Monoclinic Ba2Sr2N2FBr from first principles

Ba2Sr2N2FBr was derived from Ba4N2FBr (R-3m; itself a constructed crystal) by replacing 50% of the Ba by Sr in an ordered pattern.

Structure relaxed by HSE06 in the program VASP. Also run on that structure: the hybrid B3PW91 (VASP). Relaxed separately: r2SCAN (VASP) and the machine-learned potential SevenNet-0+D3(BJ).

Computing times, on virtual CPUs of a shared Intel Xeon server
Method | k-points | One run
HSE06 (VASP) | 3×2×1 | 5.1 min on 12 CPUs
r2SCAN (VASP) | 7×4×2 | 6.5 min on 16 CPUs
B3PW91 (VASP) | 4×2×1 | 3.9 min on 16 CPUs
SevenNet-0+D3(BJ) | n/a | under 1 s on 1 CPU
One run is the wall time to compute the 16-atom cell from scratch, at fixed geometry with those k-points, plus any analysis of its bands, orbitals and charges, which differs between methods. Semilocal runs correct the energies, forces and stresses of HSE06 (VASP) for a coarse k-mesh, and a single run's time leaves them out.

A machine-learned potential finds that this structure, once disturbed, distorts and gains at least 6 meV per atom. The formation energy's elemental references include the Br2 molecule. B3PW91 is Becke's global hybrid of three parameters, with PW91 correlation. The HSE06 k-mesh is coarse, which can put its gap about 0.1 eV off.

The crystal is monoclinic (P2/m). Its primitive cell in POSCAR format:
Ba2Sr2N2FBr
1.0
-1.9802 -3.4298 0
-5.9481 3.4341 0.006
1.9934 -1.1509 -14.1576
N F Br Ba Sr
4 2 2 4 4
Direct
0 0.7589 0.2743
0.5 0.2576 0.2741
0.5 0.7424 0.7259
0 0.2411 0.7257
0 0.5 0.5
0.5 0 0.5
0 0 0
0.5 0.5 0
0 0.8709 0.6205
0 0.1291 0.3795
0 0.6109 0.8293
0 0.3891 0.1707
0.5 0.3768 0.6319
0.5 0.6232 0.3681
0.5 0.1051 0.8211
0.5 0.8949 0.1789

Property | HSE06 | r2SCAN | SevenNet-0+D3(BJ) | B3PW91
Band gap (eV) | 2.29 | 1.53 | n/a | 2.68
Formation energy (eV/atom) | −1.581 | −1.768 | −1.668 | n/a
Volume per atom (Å³) | 24.07 | 24.04 | 24.08 | n/a
Bulk modulus (GPa) | n/a | n/a | 48 | n/a

In HSE06 the gap is direct in this ordered cell.

At 0 K, SevenNet-0+D3(BJ) finds it unstable, with imaginary vibration at the zone centre (down to 71i cm⁻¹).